Relaxed structures from a DFT study of interstitial H in amorphous In-Zn oxide (In:Zn = 5:1)

They can include metastable forms and reference structures, such as a clean host or a free molecule. Learned potentials proposed many of the starting structures, and made any amorphous part.

A periodic cell (HIn60O102Zn12, charge +1), relaxed in HSE06:
175
Lattice="13.2983 0 0 0 13.2983 0 0 0 13.2983" pbc="T T T"
In 1.125 8.519 0.003
O 5.938 11.172 0.063
In 0.74 11.693 0.327
Zn 6.28 13.105 0.28
In 4.208 7.426 0.365
In 7.947 10.446 0.379
In 6.803 5.359 0.457
In 12.418 5.365 0.456
O 0.745 0.604 0.553
O 0.411 3.718 0.584
O 8.564 8.351 0.666
O 3.228 2.641 0.808
In 10.953 8.987 0.75
O 2.889 12.094 0.792
In 10.105 13.049 0.876
O 0.538 6.845 1.023
O 2.949 8.893 1.032
O 13.001 9.861 0.956
O 10.027 10.915 1.185
O 3.337 5.481 1.346
Zn 10.03 3.898 1.639
O 5.891 7.05 1.641
O 11.525 1.202 1.706
O 6.133 0.954 1.834
In 5.03 2.623 1.948
O 8.697 5.48 1.896
In 1.854 3.752 2.1
O 6.053 4.426 2.226
O 11.561 4.98 2.396
In 7.58 7.976 2.528
O 0.795 11.819 2.525
In 0.089 0.529 2.646
O 8.928 2.707 2.64
O 7.627 10.1 2.606
Zn 10.288 6.448 2.746
Zn 4.688 5.84 2.814
O 10.459 8.365 2.757
Zn 2.821 11.893 2.781
O 9.271 13.029 2.822
In 1.231 7.225 2.861
Zn 13.041 10.249 2.964
In 7.546 1.019 3.272
O 0.887 2.302 3.276
In 9.559 10.869 3.264
O 3.6 3.173 3.436
In 7.724 4.364 3.488
In 10.503 1.475 3.621
O 1.067 5.22 3.569
O 3.062 7.365 3.751
O 4.173 10.942 3.841
O 3.055 0.128 3.897
O 0.086 8.565 3.855
O 12.009 0.097 4.098
O 7.711 6.744 4.197
O 11.438 10.518 4.168
O 6.476 2.664 4.33
In 12.375 4.677 4.39
In 6.486 10.66 4.408
O 6.616 12.771 4.404
O 5.797 8.72 4.465
O 10.95 6.249 4.714
In 3.745 9.101 4.665
In 2.259 1.814 4.774
O 11.34 2.961 4.829
O 4.742 5.509 4.763
In 11.506 8.384 4.813
O 8.819 1.374 4.964
In 2.575 5.524 5.04
O 8.543 10.949 5.132
In 4.638 12.876 5.125
In 4.756 3.422 5.245
Zn 6.06 6.976 5.305
O 8.119 4.515 5.481
In 11.943 12.037 5.591
In 9.109 6.269 5.814
O 4.151 1.425 5.985
O 2.629 3.651 5.961
In 8.395 12.941 5.962
O 9.786 8.29 6.063
O 0.776 1.33 6.209
In 7.592 2.667 6.294
O 13.264 4.83 6.303
O 2.094 6.726 6.537
O 0.377 11.471 6.541
O 5.428 11.47 6.461
O 10.633 0.157 6.576
In 11.078 2.19 6.708
O 3.417 9.283 6.666
O 12.441 8.188 6.862
Zn 9.18 10.067 6.851
O 7.077 0.848 7.192
O 5.626 3.544 7.207
O 5.701 7.094 7.219
O 11.052 10.815 7.158
In 0.951 3.178 7.293
O 9.298 2.913 7.449
In 0.219 6.508 7.519
In 1.073 13.158 7.643
O 8.557 11.835 7.738
In 3.497 7.504 7.79
O 9.118 6.197 7.918
In 12.864 10.028 7.889
In 4.445 1.782 8.012
In 4.095 10.729 8.033
In 10.514 7.749 8.076
O 12.308 2.779 8.203
In 6.657 12.344 8.326
In 5.866 5.294 8.38
In 10.506 12.443 8.441
O 2.266 1.751 8.465
Zn 6.886 8.467 8.49
O 8.739 9.05 8.532
O 2.44 11.9 8.566
O 4.758 13.098 8.635
O 6.025 10.271 8.948
O 12.667 12.903 8.906
O 1.504 7.166 9.037
O 11.965 6.267 9.095
O 1.017 4.195 9.185
O 4.046 5.904 9.261
In 9.039 2.652 9.396
O 3.753 8.851 9.419
O 11.454 9.063 9.421
O 7.248 4.136 9.586
O 0.645 10.233 9.642
O 10.069 0.873 9.684
In 12.184 4.208 9.733
O 6.66 6.927 9.736
In 8.544 5.822 9.949
O 4.88 2.227 10.021
O 10.129 4.213 10.283
In 2.111 5.61 10.291
In 1.691 2.349 10.371
In 1.88 8.716 10.386
In 9.547 9.67 10.431
O 10.177 11.704 10.395
O 6.87 12.687 10.478
In 1.866 11.812 10.562
In 4.695 0.176 10.686
In 12.032 0.29 10.74
In 4.836 7.363 10.734
O 9.605 7.368 10.796
In 11.71 7.407 10.999
O 13.003 2.164 11.14
Zn 12.486 10.253 11.097
In 6.07 10.616 11.066
O 4.091 11.479 11.1
O 2.428 0.521 11.204
In 6.369 2.966 11.183
In 8.828 13.208 11.214
O 8.272 2.159 11.355
O 2.566 3.928 11.42
O 13.085 5.174 11.53
O 0.146 8.312 11.528
O 7.928 10.022 11.637
O 2.764 7.159 11.675
O 13.249 12.031 11.681
H 0.357 4.486 11.918
O 10.982 9.445 12.024
Zn 9.464 3.69 12.091
O 5.032 8.893 12.168
O 1.931 10.276 12.176
O 8.26 5.289 12.262
O 10.867 0.599 12.437
O 5.155 6.01 12.413
O 4.891 0.768 12.637
Zn 9.182 6.985 12.731
In 3.842 4.358 12.908
O 5.798 3.53 13.052
O 11.146 6.926 13.148
In 3.899 10.519 13.09
O 8.256 12.716 13.192
In 2.871 0.762 13.275
In 12.447 2.103 13.261
O 10.944 3.67 13.264

A periodic cell (HIn60O102Zn12, charge +1), relaxed in r2SCAN:
175
Lattice="13.2983 0 0 0 13.2983 0 0 0 13.2983" pbc="T T T"
O 5.94 11.219 0.048
Zn 6.357 13.134 0.245
In 12.529 5.312 0.292
In 0.793 11.535 0.307
O 11.068 6.887 0.391
In 7.931 10.415 0.376
In 6.835 5.424 0.473
In 4.316 7.513 0.481
O 0.975 0.941 0.627
O 0.437 3.577 0.588
O 8.6 8.367 0.576
H 1.052 1.929 0.669
In 10.97 9.003 0.755
O 2.914 12.151 0.759
O 3.297 2.661 0.851
In 10.129 13.017 0.873
O 0.675 6.709 0.971
O 13.063 9.748 0.97
O 2.966 8.944 1.077
O 10.08 10.911 1.19
O 3.368 5.523 1.431
Zn 10.048 3.959 1.642
O 11.581 1.175 1.665
O 5.988 7.126 1.708
O 6.063 0.936 1.81
O 8.715 5.569 1.901
In 5.08 2.697 2.057
In 1.888 3.839 2.133
O 6.053 4.526 2.266
O 11.671 4.875 2.335
O 0.765 11.871 2.416
Zn 10.547 6.486 2.497
In 7.872 7.891 2.528
O 8.926 2.712 2.557
O 7.635 10.057 2.592
In 0.121 0.593 2.697
Zn 2.817 11.91 2.743
In 1.296 7.236 2.819
O 10.238 8.415 2.844
O 9.274 13.02 2.809
Zn 4.745 5.968 2.901
Zn 13.059 10.252 2.94
In 7.527 0.989 3.228
O 0.85 2.406 3.328
In 9.58 10.801 3.26
O 3.572 3.226 3.492
In 7.753 4.395 3.468
In 10.486 1.485 3.586
O 1.098 5.256 3.582
O 2.991 0.154 3.849
O 3.117 7.37 3.756
O 0.071 8.541 3.776
O 4.113 10.952 3.828
O 12.001 0.096 4.081
O 11.489 10.507 4.15
O 6.437 2.659 4.242
In 12.408 4.626 4.341
O 7.669 6.708 4.253
In 6.507 10.623 4.394
O 6.607 12.74 4.371
O 10.995 6.239 4.633
O 5.749 8.743 4.627
In 3.707 9.122 4.736
In 2.263 1.856 4.794
O 11.307 2.949 4.819
O 4.761 5.538 4.835
In 11.504 8.362 4.803
O 8.794 1.374 4.919
In 2.585 5.513 5.072
O 8.569 10.921 5.126
In 4.609 12.848 5.077
In 4.781 3.451 5.272
O 8.233 4.419 5.436
Zn 6.076 7 5.388
In 11.952 12.028 5.582
In 9.14 6.219 5.768
O 4.156 1.411 5.945
In 8.434 12.92 5.93
O 2.674 3.653 6.057
O 9.764 8.263 6.053
O 0.755 1.327 6.194
In 7.597 2.64 6.279
O 0.006 4.771 6.255
O 5.408 11.436 6.428
O 2.076 6.75 6.543
O 0.398 11.461 6.529
O 10.614 0.14 6.553
In 11.072 2.188 6.71
O 3.304 9.272 6.731
O 12.457 8.189 6.796
Zn 9.168 10.026 6.857
O 11.048 10.784 7.134
O 7.099 0.812 7.16
O 5.663 3.526 7.219
In 0.939 3.165 7.335
O 5.677 7.084 7.296
O 9.286 2.891 7.465
In 0.198 6.476 7.462
In 1.074 13.161 7.641
O 8.563 11.782 7.72
O 8.983 6.177 7.903
In 3.47 7.46 7.852
In 12.865 9.998 7.869
In 4.4 1.796 7.976
In 10.467 7.682 8.032
In 4.074 10.717 8.031
O 12.304 2.724 8.226
In 6.644 12.295 8.245
In 10.502 12.409 8.423
O 2.23 1.722 8.491
In 5.824 5.258 8.485
Zn 6.879 8.396 8.485
O 4.741 13.079 8.539
O 8.73 9.01 8.556
O 2.426 11.897 8.593
O 11.886 6.151 8.859
O 6.016 10.23 8.912
O 12.661 12.89 8.894
O 1.388 7.158 9.093
O 0.98 4.168 9.258
O 3.983 5.91 9.336
In 8.925 2.612 9.403
O 11.481 8.973 9.369
O 3.723 8.864 9.457
O 10.017 0.837 9.663
O 7.192 4.073 9.681
O 0.569 10.318 9.675
In 12.142 4.145 9.788
O 6.657 6.916 9.814
O 4.802 2.229 9.984
In 8.527 5.791 9.988
O 10.073 4.152 10.286
In 1.832 8.777 10.346
In 1.712 2.397 10.422
In 9.585 9.591 10.445
O 10.268 11.66 10.401
O 6.861 12.66 10.409
In 1.783 5.656 10.539
In 4.704 0.147 10.58
In 1.851 11.861 10.585
In 11.994 0.291 10.703
In 4.775 7.344 10.769
O 9.751 7.273 10.83
In 11.873 7.271 10.773
In 6.078 10.59 11.02
O 12.952 2.182 11.124
Zn 12.444 10.274 11.128
O 4.095 11.493 11.092
O 2.481 0.552 11.242
In 8.813 13.133 11.187
In 6.27 2.797 11.297
O 8.23 2.083 11.407
O 12.898 5.479 11.427
O 2.584 3.971 11.48
O 0.1 8.409 11.53
O 7.957 10.08 11.604
O 2.66 7.235 11.766
O 13.259 12.104 11.774
O 10.977 9.437 12.037
Zn 9.353 3.647 12.086
O 5.051 8.91 12.176
O 1.952 10.289 12.183
O 8.282 5.314 12.269
O 10.826 0.618 12.413
O 5.118 0.898 12.475
O 5.144 6.08 12.479
Zn 9.319 6.931 12.758
In 3.862 4.424 12.965
O 5.823 3.587 13.125
In 3.929 10.533 13.087
In 12.245 2.16 13.174
O 10.878 3.752 13.207
In 1.223 8.386 13.236
O 8.276 12.677 13.189
In 3.134 0.789 13.254

A periodic cell (HIn60O102Zn12, charge +1), relaxed in HSE06:
175
Lattice="13.2983 0 0 0 13.2983 0 0 0 13.2983" pbc="T T T"
O 5.95 11.192 0.061
In 12.534 5.313 0.301
In 0.808 11.496 0.306
Zn 6.355 13.116 0.26
O 11.074 6.89 0.399
In 7.936 10.4 0.366
In 6.831 5.4 0.467
In 4.375 7.538 0.484
O 0.958 0.946 0.619
O 0.424 3.579 0.613
O 8.592 8.361 0.581
H 1.046 1.925 0.684
O 3.286 2.648 0.821
In 10.974 9.003 0.751
O 2.903 12.134 0.758
In 10.116 13.01 0.871
O 0.684 6.711 0.975
O 3.001 8.936 1.032
O 13.075 9.727 0.962
O 10.073 10.906 1.194
O 3.373 5.474 1.436
O 11.575 1.161 1.667
Zn 10.066 3.964 1.662
O 6.005 7.08 1.71
O 6.116 0.96 1.812
O 8.719 5.559 1.919
In 5.068 2.672 1.99
In 1.899 3.808 2.143
O 6.096 4.458 2.241
O 11.682 4.893 2.356
O 0.756 11.865 2.402
Zn 10.549 6.493 2.493
In 7.887 7.878 2.526
O 8.952 2.71 2.583
O 7.641 10.039 2.588
In 0.101 0.571 2.685
In 1.247 7.21 2.839
O 10.237 8.419 2.838
Zn 2.829 11.914 2.752
O 9.267 13.02 2.798
Zn 4.757 5.872 2.86
Zn 13.038 10.248 2.934
In 7.533 0.997 3.256
O 0.904 2.338 3.306
In 9.567 10.81 3.258
O 3.612 3.17 3.464
In 7.772 4.374 3.477
In 10.491 1.474 3.59
O 1.099 5.229 3.589
O 3.044 7.399 3.788
O 0.024 8.527 3.762
O 4.133 10.936 3.823
O 2.988 0.107 3.923
O 12.002 0.094 4.09
O 11.469 10.517 4.155
O 6.472 2.667 4.301
O 7.674 6.721 4.258
In 6.491 10.629 4.345
In 12.388 4.647 4.367
O 6.587 12.733 4.362
O 5.741 8.764 4.637
O 10.991 6.253 4.651
In 3.706 9.127 4.736
In 2.27 1.833 4.805
O 11.338 2.934 4.816
O 4.744 5.525 4.794
In 11.488 8.372 4.807
O 8.812 1.353 4.924
In 2.583 5.531 5.069
O 8.548 10.934 5.115
In 4.618 12.857 5.115
In 4.771 3.437 5.26
O 8.271 4.421 5.433
Zn 6.057 7.005 5.363
In 11.938 12.032 5.59
In 9.137 6.234 5.767
In 8.426 12.916 5.936
O 4.158 1.423 5.967
O 2.656 3.655 6.01
O 9.771 8.274 6.061
O 0.782 1.334 6.225
In 7.59 2.643 6.272
O 0.005 4.798 6.263
O 5.376 11.462 6.464
O 10.622 0.145 6.567
O 2.099 6.713 6.581
O 0.37 11.48 6.551
In 11.057 2.191 6.701
O 3.317 9.265 6.729
O 12.464 8.212 6.799
Zn 9.162 10.046 6.861
O 7.09 0.804 7.126
O 5.644 3.542 7.215
O 11.04 10.803 7.151
In 0.937 3.181 7.33
O 5.676 7.077 7.28
O 9.268 2.856 7.466
In 0.202 6.503 7.457
O 8.549 11.802 7.725
In 1.062 13.165 7.66
O 9.012 6.195 7.896
In 3.489 7.463 7.852
In 12.85 10.014 7.877
In 4.385 1.816 7.998
In 10.47 7.705 8.029
In 4.06 10.712 8.032
O 12.284 2.769 8.196
In 6.623 12.313 8.241
In 10.491 12.425 8.432
O 2.232 1.762 8.506
In 5.822 5.274 8.465
Zn 6.876 8.415 8.499
O 8.735 9.02 8.565
O 2.433 11.914 8.595
O 4.748 13.124 8.575
O 11.892 6.18 8.853
O 5.998 10.244 8.918
O 12.654 12.906 8.914
O 1.373 7.146 9.102
O 0.957 4.166 9.264
O 4.003 5.922 9.327
In 8.966 2.624 9.408
O 11.476 8.979 9.374
O 3.708 8.857 9.452
O 7.214 4.114 9.649
O 10.021 0.84 9.684
O 0.583 10.31 9.663
In 12.135 4.185 9.75
O 6.651 6.924 9.807
O 4.842 2.237 9.999
In 8.529 5.821 9.966
O 10.083 4.175 10.274
In 1.823 8.764 10.333
In 1.685 2.4 10.429
In 9.589 9.603 10.45
O 10.242 11.667 10.393
O 6.869 12.656 10.408
In 1.747 5.654 10.542
In 4.729 0.166 10.606
In 1.869 11.853 10.584
In 12.002 0.274 10.729
In 4.763 7.338 10.766
O 9.761 7.267 10.831
In 11.876 7.281 10.764
In 6.086 10.599 11.015
O 12.955 2.154 11.143
Zn 12.465 10.26 11.142
O 4.111 11.504 11.097
O 2.469 0.551 11.227
In 6.308 2.886 11.24
In 8.808 13.137 11.179
O 8.232 2.116 11.38
O 12.879 5.487 11.426
O 2.568 3.98 11.467
O 0.102 8.405 11.536
O 7.951 10.062 11.602
O 2.642 7.226 11.741
O 13.277 12.083 11.782
O 10.972 9.441 12.039
Zn 9.375 3.679 12.077
O 5.053 8.908 12.155
O 1.964 10.28 12.167
O 8.271 5.319 12.274
O 10.842 0.603 12.429
O 5.07 0.841 12.523
O 5.126 6.087 12.488
Zn 9.324 6.934 12.757
In 3.839 4.428 12.949
O 5.797 3.596 13.071
In 3.937 10.536 13.066
In 3.094 0.77 13.236
In 12.247 2.158 13.182
O 10.884 3.745 13.222
In 1.254 8.36 13.223
O 8.283 12.671 13.17

A periodic cell (HIn60O102Zn12, charge +1), relaxed in r2SCAN:
175
Lattice="13.2983 0 0 0 13.2983 0 0 0 13.2983" pbc="T T T"
In 2.936 0.824 0.008
O 5.962 11.251 0.01
In 12.422 5.242 0.226
Zn 6.331 13.181 0.234
In 0.753 11.719 0.337
O 11.097 6.901 0.385
In 7.937 10.442 0.375
In 6.837 5.431 0.464
In 4.245 7.522 0.489
O 0.795 0.62 0.581
O 0.463 3.67 0.561
O 8.6 8.367 0.572
H 1.612 6.129 0.676
In 10.921 9.027 0.747
O 2.948 12.145 0.82
O 3.288 2.677 0.878
O 0.771 6.614 0.856
O 12.99 9.843 0.936
In 10.125 13.062 0.878
O 10.049 10.934 1.178
O 2.704 8.684 1.309
O 3.259 5.576 1.355
Zn 10.059 3.891 1.623
O 11.552 1.208 1.7
O 5.946 7.15 1.714
O 6.096 0.945 1.823
O 8.698 5.544 1.868
In 5.063 2.664 2.099
In 1.846 3.755 2.132
O 5.995 4.535 2.242
O 11.646 4.873 2.312
Zn 10.514 6.472 2.481
In 7.849 7.909 2.521
O 0.82 11.807 2.524
O 8.91 2.717 2.577
O 7.633 10.073 2.584
In 0.121 0.548 2.674
In 1.496 7.345 2.769
O 10.214 8.408 2.829
Zn 2.832 11.879 2.797
O 9.285 13.023 2.826
Zn 4.748 5.998 2.919
Zn 13.075 10.235 2.939
In 7.551 0.998 3.239
O 0.831 2.363 3.343
In 9.591 10.816 3.257
In 7.72 4.399 3.447
O 3.55 3.227 3.506
O 1.134 5.322 3.502
In 10.507 1.495 3.604
O 0.031 8.453 3.627
O 3.231 7.359 3.849
O 3.051 0.161 3.853
O 4.173 10.942 3.858
O 12.008 0.085 4.085
O 11.499 10.478 4.146
O 6.421 2.658 4.224
O 7.666 6.698 4.223
In 12.433 4.657 4.301
In 6.533 10.644 4.392
O 6.637 12.758 4.406
O 10.982 6.227 4.615
O 5.823 8.759 4.706
In 2.268 1.836 4.8
O 11.328 2.979 4.815
O 4.779 5.511 4.849
In 11.507 8.338 4.765
In 3.786 9.135 4.818
O 8.809 1.394 4.936
In 2.566 5.497 5.066
O 8.594 10.933 5.125
In 4.639 12.863 5.106
In 4.78 3.444 5.289
O 8.17 4.442 5.431
Zn 6.087 6.97 5.392
In 11.957 12.013 5.575
In 9.137 6.214 5.754
In 8.451 12.934 5.942
O 4.163 1.417 5.972
O 9.771 8.259 6.035
O 2.677 3.647 6.056
O 0.751 1.334 6.194
O 0.063 4.798 6.201
In 7.608 2.657 6.289
O 2.108 6.752 6.545
O 0.409 11.458 6.52
O 5.413 11.466 6.473
O 10.63 0.141 6.558
In 11.098 2.188 6.696
O 12.48 8.193 6.752
O 3.308 9.298 6.788
Zn 9.174 10.03 6.848
O 11.057 10.78 7.133
O 7.126 0.84 7.188
O 5.662 3.53 7.239
In 0.951 3.18 7.324
O 5.677 7.09 7.304
O 9.317 2.92 7.447
In 0.22 6.487 7.445
In 1.072 13.167 7.63
O 8.566 11.79 7.723
O 8.986 6.182 7.891
In 3.479 7.469 7.875
In 12.885 9.988 7.851
In 4.407 1.811 8.003
In 10.475 7.686 8.005
In 4.09 10.751 8.079
O 12.321 2.749 8.211
In 6.658 12.334 8.274
In 10.515 12.402 8.428
O 2.243 1.741 8.484
In 5.822 5.275 8.484
Zn 6.876 8.409 8.491
O 8.732 9.008 8.539
O 2.433 11.93 8.59
O 4.758 13.112 8.596
O 11.898 6.164 8.824
O 6.035 10.249 8.931
O 12.671 12.891 8.89
O 1.405 7.176 9.087
O 0.999 4.196 9.238
O 11.488 8.978 9.348
In 8.972 2.619 9.384
O 3.987 5.916 9.363
O 3.759 8.858 9.497
O 7.216 4.094 9.647
O 10.057 0.845 9.66
O 0.603 10.286 9.652
In 12.164 4.159 9.781
O 6.656 6.934 9.831
O 4.799 2.266 10.018
In 8.539 5.797 9.978
O 10.096 4.166 10.278
In 1.725 2.413 10.408
In 1.858 8.772 10.367
In 9.566 9.585 10.433
O 10.225 11.644 10.389
O 6.875 12.693 10.443
In 1.834 5.664 10.512
In 4.666 0.193 10.639
In 1.806 11.87 10.563
In 12.022 0.328 10.7
In 11.874 7.285 10.743
O 9.754 7.273 10.821
In 4.787 7.363 10.805
In 6.107 10.655 11.02
O 4.093 11.49 11.038
O 12.989 2.202 11.118
Zn 12.416 10.291 11.106
O 2.436 0.55 11.242
In 6.318 2.873 11.247
In 8.848 13.165 11.201
O 8.254 2.1 11.376
O 12.879 5.496 11.401
O 2.587 3.98 11.484
O 0.096 8.425 11.514
O 7.932 10.013 11.617
O 13.227 12.059 11.697
O 2.652 7.24 11.789
O 10.964 9.41 12.015
Zn 9.416 3.632 12.083
O 8.306 5.297 12.261
O 4.949 8.93 12.286
O 1.961 10.331 12.254
O 10.871 0.601 12.42
O 5.144 6.087 12.495
O 4.965 0.859 12.564
Zn 9.322 6.933 12.748
In 3.889 4.392 12.963
In 3.942 10.656 13.035
O 5.849 3.581 13.095
In 12.482 2.076 13.246
O 10.934 3.632 13.21
In 1.116 8.553 13.247
O 8.268 12.713 13.192

A periodic cell (HIn60O102Zn12, charge +1), relaxed in HSE06:
175
Lattice="13.2983 0 0 0 13.2983 0 0 0 13.2983" pbc="T T T"
In 2.895 0.791 0.009
In 12.395 5.225 0.225
In 0.769 11.685 0.342
Zn 6.339 13.172 0.251
O 11.077 6.901 0.415
In 7.938 10.419 0.362
In 6.825 5.406 0.46
In 4.24 7.501 0.506
O 0.784 0.58 0.582
O 0.434 3.654 0.587
O 8.577 8.358 0.576
H 1.576 6.104 0.652
In 10.916 9.024 0.746
O 0.75 6.589 0.849
O 2.943 12.104 0.825
O 3.271 2.656 0.857
O 12.992 9.828 0.925
In 10.108 13.045 0.883
O 10.025 10.92 1.179
O 2.661 8.588 1.325
O 3.279 5.529 1.362
Zn 10.059 3.896 1.649
O 11.55 1.173 1.703
O 5.938 7.096 1.719
O 6.142 0.965 1.83
O 8.683 5.532 1.884
In 5.044 2.629 2.056
In 1.84 3.72 2.135
O 6.03 4.459 2.22
O 11.643 4.881 2.331
Zn 10.51 6.485 2.472
In 7.836 7.89 2.51
O 0.821 11.787 2.524
O 8.928 2.707 2.607
O 7.625 10.05 2.575
In 0.109 0.51 2.667
In 1.476 7.32 2.769
O 10.207 8.426 2.826
Zn 2.845 11.876 2.813
O 9.281 13.011 2.822
Zn 4.739 5.893 2.877
Zn 13.067 10.218 2.936
In 7.564 1.002 3.262
O 0.884 2.287 3.317
In 9.58 10.795 3.255
O 3.58 3.173 3.485
In 7.73 4.379 3.456
O 1.141 5.294 3.502
In 10.519 1.481 3.609
O 0.006 8.428 3.61
O 3.052 0.118 3.925
O 3.167 7.383 3.905
O 4.199 10.925 3.857
O 12.014 0.082 4.098
O 7.665 6.717 4.228
O 11.489 10.485 4.151
O 6.454 2.661 4.288
In 12.412 4.682 4.32
In 6.517 10.65 4.337
O 6.621 12.75 4.397
O 10.978 6.249 4.623
O 5.812 8.789 4.74
In 2.271 1.815 4.813
O 11.366 2.962 4.811
O 4.762 5.493 4.806
In 11.507 8.349 4.766
In 3.781 9.145 4.826
O 8.833 1.373 4.938
In 2.561 5.515 5.066
O 8.573 10.942 5.11
In 4.654 12.882 5.145
In 4.768 3.432 5.281
O 8.211 4.451 5.425
Zn 6.057 6.975 5.362
In 11.947 12.015 5.583
In 9.134 6.241 5.746
In 8.448 12.93 5.938
O 4.16 1.434 5.998
O 2.655 3.65 6.014
O 9.791 8.274 6.041
O 0.774 1.349 6.231
O 0.065 4.834 6.202
In 7.608 2.662 6.269
O 0.388 11.481 6.54
O 5.379 11.512 6.521
O 10.647 0.151 6.572
O 2.147 6.707 6.595
In 11.097 2.195 6.689
O 12.503 8.23 6.748
O 3.316 9.318 6.795
Zn 9.172 10.054 6.847
O 7.117 0.839 7.138
O 11.054 10.802 7.149
O 5.638 3.555 7.236
In 0.95 3.205 7.321
O 5.662 7.089 7.288
O 9.306 2.886 7.438
In 0.231 6.528 7.431
In 1.059 13.175 7.648
O 8.553 11.819 7.721
O 9.009 6.214 7.877
In 3.508 7.502 7.868
In 12.879 10.012 7.861
In 4.39 1.846 8.027
In 10.482 7.719 8.001
In 4.081 10.77 8.09
O 12.304 2.816 8.191
In 6.641 12.378 8.262
In 10.505 12.421 8.433
O 2.244 1.79 8.508
In 5.827 5.303 8.452
Zn 6.875 8.454 8.515
O 8.741 9.029 8.545
O 2.441 11.962 8.601
O 4.766 13.174 8.637
O 11.91 6.211 8.801
O 6.024 10.285 8.939
O 12.67 12.897 8.911
O 1.417 7.172 9.08
O 0.988 4.202 9.251
In 9.029 2.634 9.377
O 4.011 5.928 9.363
O 11.489 8.992 9.356
O 3.764 8.848 9.508
O 7.237 4.157 9.598
O 0.636 10.266 9.64
O 10.077 0.854 9.676
In 12.158 4.233 9.747
O 6.644 6.96 9.821
In 8.544 5.838 9.947
O 4.849 2.288 10.036
O 10.093 4.203 10.251
In 1.679 2.404 10.427
In 2.008 5.638 10.39
In 1.859 8.744 10.369
In 9.574 9.603 10.437
O 10.2 11.658 10.38
O 6.9 12.725 10.433
In 1.816 11.856 10.564
In 4.665 0.237 10.667
In 12.029 0.291 10.73
In 11.87 7.288 10.739
O 9.75 7.284 10.816
In 4.802 7.389 10.828
In 6.152 10.736 11.004
O 4.122 11.503 11.024
Zn 12.441 10.261 11.115
O 2.426 0.542 11.238
O 12.993 2.145 11.155
In 6.372 2.987 11.179
In 8.861 13.195 11.201
O 8.264 2.145 11.331
O 12.737 5.482 11.419
O 2.596 3.963 11.462
O 0.097 8.415 11.516
O 7.923 9.989 11.609
O 2.657 7.207 11.746
O 13.248 12.024 11.703
O 10.959 9.41 12.021
Zn 9.439 3.677 12.063
O 8.285 5.306 12.261
O 4.914 8.908 12.343
O 1.981 10.306 12.251
O 10.87 0.566 12.432
O 5.129 6.078 12.498
O 4.899 0.766 12.625
Zn 9.317 6.94 12.741
In 3.879 4.373 12.95
O 5.833 3.576 13.04
In 3.965 10.676 12.994
O 10.916 3.606 13.235
In 1.113 8.528 13.243
O 8.275 12.716 13.172
In 12.47 2.062 13.261
O 5.986 11.236 13.29
